Relaxed crystal structures

ScIrSn4 (I4/mcm), relaxed in r2SCAN:
{"group": "I4/mcm", "cell": {"a": 6.535, "c": 12.695}, "sites": [["Sc", "4c", 0, 0, 0], ["Ir", "4a", 0, 0, 0.25], ["Sn", "16l", 0.1594, 0.6594, 0.1446]]}

LiIrSn2 (Fm-3m), relaxed in PBEsol:
{"group": "Fm-3m", "cell": {"a": 6.516}, "sites": [["Ir", "4a", 0, 0, 0], ["Li", "4b", 0.5, 0.5, 0.5], ["Sn", "8c", 0.25, 0.25, 0.25]]}

VIrSn4 (I4/mcm), relaxed in PBEsol:
{"group": "I4/mcm", "cell": {"a": 6.483, "c": 11.69}, "sites": [["V", "4c", 0, 0, 0], ["Ir", "4a", 0, 0, 0.25], ["Sn", "16l", 0.1592, 0.6592, 0.1334]]}

IrSn (P213), relaxed in PBEsol:
{"group": "P2_13", "cell": {"a": 5.163}, "sites": [["Ir", "4a", 0.1583, 0.1583, 0.1583], ["Sn", "4a", 0.8393, 0.8393, 0.8393]]}

ScIrSn4 (P4/nbm), relaxed in r2SCAN:
{"group": "P4/nbm", "origin": 1, "cell": {"a": 6.627, "c": 6.095}, "sites": [["Ir", "2a", 0, 0, 0], ["Sc", "2b", 0, 0, 0.5], ["Sn", "8m", 0.1578, 0.6578, 0.2141]]}

TiIrSn4 (P4/nbm), relaxed in PBEsol:
{"group": "P4/nbm", "origin": 1, "cell": {"a": 6.618, "c": 5.598}, "sites": [["Ir", "2a", 0, 0, 0], ["Ti", "2b", 0, 0, 0.5], ["Sn", "8m", 0.156, 0.656, 0.2397]]}

HfIrSn4 (P4/nbm), relaxed in r2SCAN:
{"group": "P4/nbm", "origin": 1, "cell": {"a": 6.602, "c": 6.053}, "sites": [["Ir", "2a", 0, 0, 0], ["Hf", "2b", 0, 0, 0.5], ["Sn", "8m", 0.1557, 0.6557, 0.2207]]}

HfIrSn4 (P4/nbm), relaxed in PBEsol:
{"group": "P4/nbm", "origin": 1, "cell": {"a": 6.585, "c": 5.952}, "sites": [["Ir", "2a", 0, 0, 0], ["Hf", "2b", 0, 0, 0.5], ["Sn", "8m", 0.1555, 0.6555, 0.2238]]}

MgIrSn4 (P4/nbm), relaxed in r2SCAN:
{"group": "P4/nbm", "origin": 1, "cell": {"a": 6.818, "c": 5.65}, "sites": [["Ir", "2a", 0, 0, 0], ["Mg", "2b", 0, 0, 0.5], ["Sn", "8m", 0.1562, 0.6562, 0.225]]}

MgIrSn4 (I4/mcm), relaxed in r2SCAN:
{"group": "I4/mcm", "cell": {"a": 6.769, "c": 11.706}, "sites": [["Mg", "4c", 0, 0, 0], ["Ir", "4a", 0, 0, 0.25], ["Sn", "16l", 0.1552, 0.6552, 0.14]]}
